Relaxed crystal structures

Li2MgSiS4 (Pc), relaxed in r2SCAN+rVV10:
{"group": "Pn", "cell": {"a": 6.227, "b": 6.594, "c": 7.822, "beta": 90.3}, "sites": [["Si", "2a", 0, 0.1766, 0], ["Mg", "2a", -0.0023, 0.678, 0.2462], ["Li", "2a", -0.0081, 0.1543, 0.5004], ["Li", "2a", -0.0008, 0.6788, 0.7551], ["S", "2a", 0.3419, 0.1828, 1.004], ["S", "2a", 0.3913, 0.6745, 0.2737], ["S", "2a", 0.3841, 0.1272, 0.4972], ["S", "2a", 0.3855, 0.6773, 0.7251]]}

KLiMgSiS4 (I-4), relaxed in r2SCAN+rVV10:
{"group": "I-4", "cell": {"a": 6.492, "c": 8.215}, "sites": [["Si", "2a", 0, 0, 0], ["K", "2b", 0, 0, 0.5], ["Mg", "2c", 0, 0.5, 0.25], ["Li", "2d", 0, 0.5, 0.75], ["S", "8g", 0.1889, 0.195, 0.1451]]}

KNa3Mg2Si2S8 (P422), relaxed in r2SCAN+rVV10:
{"group": "P422", "cell": {"a": 7.333, "c": 6.213}, "sites": [["K", "1a", 0, 0, 0], ["Na", "1b", 0, 0, 0.5], ["Na", "1c", 0.5, 0.5, 0], ["Na", "1d", 0.5, 0.5, 0.5], ["Mg", "2e", 0.5, 0, 0], ["Si", "2f", 0.5, 0, 0.5], ["S", "8p", 0.1641, 0.3403, 0.2811]]}

KNa3Mg2Si2S8 (P222), relaxed in r2SCAN+rVV10:
{"group": "P222", "cell": {"a": 7.145, "b": 7.399, "c": 6.246}, "sites": [["Si", "1a", 0, 0, 0], ["Si", "1h", 0.5, 0.5, 0.5], ["Mg", "1d", 0, 0, 0.5], ["Mg", "1e", 0.5, 0.5, 0], ["K", "1c", 0, 0.5, 0], ["Na", "1b", 0.5, 0, 0], ["Na", "1g", 0, 0.5, 0.5], ["Na", "1f", 0.5, 0, 0.5], ["S", "4u", 0.173, 0.1555, 0.2124], ["S", "4u", 0.6667, 0.6629, 0.7093]]}

NaLiMgSiS4 (Pc), relaxed in r2SCAN+rVV10:
{"group": "Pn", "cell": {"a": 6.213, "b": 6.386, "c": 8.625, "beta": 90.06}, "sites": [["Si", "2a", 0, 0.1861, 0], ["Mg", "2a", 0.9889, 0.6832, 0.2473], ["Na", "2a", 0.9697, 0.1822, 0.4994], ["Li", "2a", 0.988, 0.6855, 0.7533], ["S", "2a", 0.3397, 0.2319, 1.001], ["S", "2a", 0.3791, 0.6765, 0.2935], ["S", "2a", 0.4218, 0.1395, 0.5003], ["S", "2a", 0.3727, 0.6786, 0.7049]]}

Na2MgSiS4 (C2/c), relaxed in r2SCAN+rVV10:
{"group": "C2/c", "cell": {"a": 10.417, "b": 9.894, "c": 14.051, "beta": 107.72}, "sites": [["Si", "8f", 0.1469, 0.0769, 0.3621], ["Mg", "8f", 0.0882, 0.3438, 0.1596], ["Na", "8f", 0.466, 0.2157, 0.1158], ["Na", "8f", 0.2072, 0.9883, 0.1241], ["S", "4e", 0, 0.9528, 0.25], ["S", "4e", 0, 0.5019, 0.25], ["S", "8f", 0.2274, 0.422, 0.0548], ["S", "8f", 0.246, 0.2054, 0.2889], ["S", "8f", 0.0454, 0.1719, 0.4523]]}

KNaLi2Mg2Si2S8 (P-4), relaxed in r2SCAN+rVV10:
{"group": "P-4", "cell": {"a": 6.393, "c": 8.244}, "sites": [["Si", "1a", 0, 0, 0], ["Si", "1d", 0.5, 0.5, 0.5], ["K", "1b", 0, 0, 0.5], ["Na", "1c", 0.5, 0.5, 0], ["Mg", "2g", 0, 0.5, 0.2449], ["Li", "2g", 0, 0.5, 0.7528], ["S", "4h", 0.1988, 0.2002, 0.1377], ["S", "4h", 0.6913, 0.6946, 0.6469]]}

K3NaMg2Si2O8 (Pca21), relaxed in r2SCAN+rVV10:
{"group": "Pca2_1", "cell": {"a": 10.731, "b": 5.369, "c": 15.239}, "sites": [["Si", "4a", 0.0124, 0.0124, 0.188], ["Mg", "4a", 0.268, 0.0385, 0.0667], ["Mg", "4a", 0.9899, 0.4898, 0.8109], ["Si", "4a", 0.7343, 0.4681, 0.9387], ["Na", "4a", -0.0042, 0.4951, 0.0601], ["K", "4a", 0.2583, 0.5592, 0.1815], ["K", "4a", 0.989, 0.9842, 0.9416], ["K", "4a", 0.7393, 0.9505, 0.8213], ["O", "4a", 0.3059, 0.349, 0.0086], ["O", "4a", 0.7078, 0.1982, 0.9831], ["O", "4a", 0.4243, 0.8929, 0.107], ["O", "4a", 0.5983, 0.5876, 0.9118], ["O", "4a", 0.978, 0.1655, 0.2778], ["O", "4a", 0.0106, 0.288, 0.7039], ["O", "4a", 0.158, 0.0699, 0.1643], ["O", "4a", 0.8197, 0.4377, 0.8505]]}

KLiMgSiS4 (Pca21), relaxed in r2SCAN+rVV10:
{"group": "Pca2_1", "cell": {"a": 12.373, "b": 6.348, "c": 17.949}, "sites": [["Si", "4a", 0.03, 0.0133, 0.188], ["Mg", "4a", 0.2848, 0.022, 0.0668], ["Mg", "4a", 0.9863, 0.4867, 0.8081], ["Si", "4a", 0.7271, 0.4972, 0.9365], ["Li", "4a", 1.0115, 0.5149, 0.0488], ["K", "4a", 0.268, 0.5684, 0.1681], ["Li", "4a", 0.0222, 0.9872, 0.9682], ["K", "4a", 0.7595, 0.9458, 0.8445], ["S", "4a", 0.345, 0.318, 0.9945], ["S", "4a", 0.6719, 0.2399, 0.0037], ["S", "4a", 0.4572, 0.8488, 0.09], ["S", "4a", 0.58, 0.6649, 0.9183], ["S", "4a", 0.9715, 0.1384, 0.2903], ["S", "4a", 0.0016, 0.3176, 0.684], ["S", "4a", 0.1967, 0.0876, 0.1818], ["S", "4a", 0.7951, 0.4162, 0.8337]]}

KNaLi2Mg2Si2S8 (Pca21), relaxed in r2SCAN+rVV10:
{"group": "Pca2_1", "cell": {"a": 12.399, "b": 6.269, "c": 17.657}, "sites": [["Si", "4a", 0.0293, 0.0235, 0.188], ["Mg", "4a", 0.2852, 0.024, 0.0657], ["Mg", "4a", 0.987, 0.476, 0.8107], ["Si", "4a", 0.7366, 0.4894, 0.9377], ["Li", "4a", 0.0115, 0.5255, 0.0561], ["K", "4a", 0.2701, 0.5819, 0.1781], ["Li", "4a", 0.022, 0.9767, 0.9601], ["Na", "4a", 0.7381, 0.9416, 0.8301], ["S", "4a", 0.3553, 0.3103, 0.989], ["S", "4a", 0.6692, 0.2552, 0.012], ["S", "4a", 0.4582, 0.8429, 0.0874], ["S", "4a", 0.6018, 0.6824, 0.909], ["S", "4a", 0.967, 0.1501, 0.291], ["S", "4a", 0.0041, 0.3098, 0.6852], ["S", "4a", 0.1964, 0.101, 0.1842], ["S", "4a", 0.8091, 0.3465, 0.8434]]}

K3NaMg2Si2O8 (P-4), relaxed in r2SCAN+rVV10:
{"group": "P-4", "cell": {"a": 5.451, "c": 7.429}, "sites": [["K", "1a", 0, 0, 0], ["K", "2g", 0, 0.5, 0.2579], ["Na", "1d", 0.5, 0.5, 0.5], ["Mg", "1b", 0, 0, 0.5], ["Mg", "1c", 0.5, 0.5, 0], ["Si", "2g", 0, 0.5, 0.7419], ["O", "4h", 0.1313, 0.2883, 0.6182], ["O", "4h", 0.2187, 0.6199, 0.8648]]}
